Relaxed surfaces of Ni3SnIn2 (P6/mmm)

Miller indices refer to the conventional cell with roughly a = 5.2 Å, c = 4.3 Å. A slab's termination, or an adsorbate's site, needn't be the most stable one. Unless it was free, the lattice is the bulk crystal's, which may come from another functional.

A (0001) slab (4 In, 6 Ni and 2 Sn atoms), relaxed in RPBE with the first 6 atoms held:
12
Lattice="5.283 0 0 -2.6415 4.5753 0 0 0 21.084" pbc="T T F"
In 2.642 1.525 5.82
In 0 3.05 5.82
Sn 0 0 8.168
Ni 2.642 0 8.168
Ni -1.321 2.288 8.168
Ni 1.321 2.288 8.168
In 2.642 1.525 10.416
In 0 3.05 10.416
Ni 2.642 0 12.586
Ni -1.321 2.288 12.586
Ni 1.321 2.288 12.586
Sn 0 0 12.962

A (0001) slab (4 In, 6 Ni and 2 Sn atoms), relaxed in RPBE with the first 6 atoms held:
12
Lattice="5.283 0 0 -2.6415 4.5753 0 0 0 21.084" pbc="T T F"
Sn 0 0 5.622
Ni 2.642 0 5.998
Ni -1.321 2.288 5.998
Ni 1.321 2.288 5.998
In 2.642 1.525 8.168
In 0 3.05 8.168
Ni 2.642 0 10.402
Ni -1.321 2.288 10.402
Ni 1.321 2.288 10.402
Sn 0 0 10.556
In 2.642 1.525 12.775
In 0 3.05 12.775

A (0001) slab with H added as an adsorbate (1 H, 12 In, 18 Ni and 6 Sn atoms), relaxed in RPBE with the first 18 atoms held:
37
Lattice="0 9.1505 0 -7.9246 4.5753 0 0 0 21.084" pbc="T T F"
In -2.642 1.525 5.82
In -5.283 3.05 5.82
In 0 3.05 5.82
In -5.283 6.1 5.82
In 0 6.1 5.82
In -2.642 7.625 5.82
Sn 0 0 8.168
Ni -3.962 2.288 8.168
Ni -1.321 2.288 8.168
Ni -5.283 4.575 8.168
Sn -2.642 4.575 8.168
Ni 0 4.575 8.168
Ni -6.604 6.863 8.168
Ni -3.962 6.863 8.168
Ni -1.321 6.863 8.168
Sn -5.283 9.151 8.168
Ni -2.642 9.151 8.168
Ni -6.604 11.438 8.168
In -2.642 1.525 10.41
In -5.268 3.042 10.409
In -0.015 3.042 10.409
In -5.283 6.1 10.4
In 0 6.1 10.4
In -2.642 7.642 10.409
Ni -3.965 2.289 12.637
Ni -1.318 2.289 12.637
Ni -5.265 4.57 12.563
Ni -0.018 4.57 12.563
Ni -6.618 6.85 12.563
Ni -3.967 6.882 12.563
Ni -1.316 6.882 12.563
Ni -2.642 9.147 12.637
Ni -6.59 11.425 12.563
Sn -7.893 4.557 12.921
Sn -2.642 4.612 12.921
Sn -5.315 9.132 12.921
H -2.642 1.525 13.382

A (0001) slab with Cl added as an adsorbate (1 Cl, 12 In, 18 Ni and 6 Sn atoms), relaxed in RPBE with the first 18 atoms held:
37
Lattice="0 9.1505 0 -7.9246 4.5753 0 0 0 21.084" pbc="T T F"
In -2.642 1.525 5.82
In -5.283 3.05 5.82
In 0 3.05 5.82
In -5.283 6.1 5.82
In 0 6.1 5.82
In -2.642 7.625 5.82
Sn 0 0 8.168
Ni -3.962 2.288 8.168
Ni -1.321 2.288 8.168
Ni -5.283 4.575 8.168
Sn -2.642 4.575 8.168
Ni 0 4.575 8.168
Ni -6.604 6.863 8.168
Ni -3.962 6.863 8.168
Ni -1.321 6.863 8.168
Sn -5.283 9.151 8.168
Ni -2.642 9.151 8.168
Ni -6.604 11.438 8.168
In -2.616 1.54 10.412
In -5.283 3.05 10.38
In 0 3.05 10.443
In -5.309 6.115 10.412
In 0 6.071 10.412
In -2.642 7.625 10.38
Ni -3.958 2.322 12.55
Ni -5.315 4.562 12.55
Ni -1.348 6.842 12.55
Ni -3.967 6.897 12.55
Ni -2.61 9.138 12.55
Ni -6.577 11.417 12.55
Ni -1.348 2.272 12.662
Ni 0 4.606 12.662
Ni -6.577 6.847 12.662
Sn -2.713 4.617 12.859
Sn 0 9.068 12.859
Sn -5.211 9.192 12.859
Cl 0 3.05 14.46

A (0001) slab with Cl added as an adsorbate (1 Cl, 12 In, 18 Ni and 6 Sn atoms), relaxed in RPBE with the first 18 atoms held:
37
Lattice="0 9.1505 0 -7.9246 4.5753 0 0 0 21.084" pbc="T T F"
Sn 0 0 5.622
Sn -2.642 4.575 5.622
Sn -5.283 9.151 5.622
Ni -3.962 2.288 5.998
Ni -1.321 2.288 5.998
Ni -5.283 4.575 5.998
Ni 0 4.575 5.998
Ni -6.604 6.863 5.998
Ni -3.962 6.863 5.998
Ni -1.321 6.863 5.998
Ni -2.642 9.151 5.998
Ni -6.604 11.438 5.998
In -2.642 1.525 8.168
In -5.283 3.05 8.168
In 0 3.05 8.168
In -5.283 6.1 8.168
In 0 6.1 8.168
In -2.642 7.625 8.168
Ni -3.957 2.297 10.377
Ni -1.299 2.268 10.4
Ni -5.311 4.584 10.4
Sn -2.642 4.575 10.43
Ni -3.984 6.882 10.4
Ni -1.326 6.853 10.377
Ni -7.897 9.141 10.4
Ni -2.642 9.151 10.381
Ni -6.604 11.438 10.381
Ni -6.604 6.863 10.484
Sn -0.006 9.141 10.548
Sn -5.278 9.16 10.548
In -0.239 3.188 12.758
In -5.044 5.962 12.758
In -0.004 6.165 12.75
In -2.584 7.654 12.75
In -2.699 10.647 12.75
In -5.279 12.136 12.75
Cl -6.604 6.863 14.706

A (0001) slab with Cl added as an adsorbate (1 Cl, 12 In, 18 Ni and 6 Sn atoms), relaxed in RPBE with the first 18 atoms held:
37
Lattice="0 9.1505 0 -7.9246 4.5753 0 0 0 21.084" pbc="T T F"
Sn 0 0 5.622
Sn -2.642 4.575 5.622
Sn -5.283 9.151 5.622
Ni -3.962 2.288 5.998
Ni -1.321 2.288 5.998
Ni -5.283 4.575 5.998
Ni 0 4.575 5.998
Ni -6.604 6.863 5.998
Ni -3.962 6.863 5.998
Ni -1.321 6.863 5.998
Ni -2.642 9.151 5.998
Ni -6.604 11.438 5.998
In -2.642 1.525 8.168
In -5.283 3.05 8.168
In 0 3.05 8.168
In -5.283 6.1 8.168
In 0 6.1 8.168
In -2.642 7.625 8.168
Ni -3.963 2.317 10.372
Ni -5.295 4.575 10.382
Ni 0 4.573 10.38
Ni -3.961 6.892 10.372
Ni -1.323 6.871 10.397
Ni -2.63 9.15 10.382
Ni -6.601 11.447 10.397
Sn 0 0.005 10.543
Ni -1.33 2.284 10.476
Sn -2.65 4.594 10.49
Ni -6.595 6.86 10.476
Sn -5.275 9.17 10.49
In 0 3.202 12.686
In -5.123 6.019 12.73
In -2.801 10.595 12.73
In 0 6.166 12.768
In -2.61 7.631 12.785
In -5.314 12.206 12.785
Cl 0 1.844 14.783
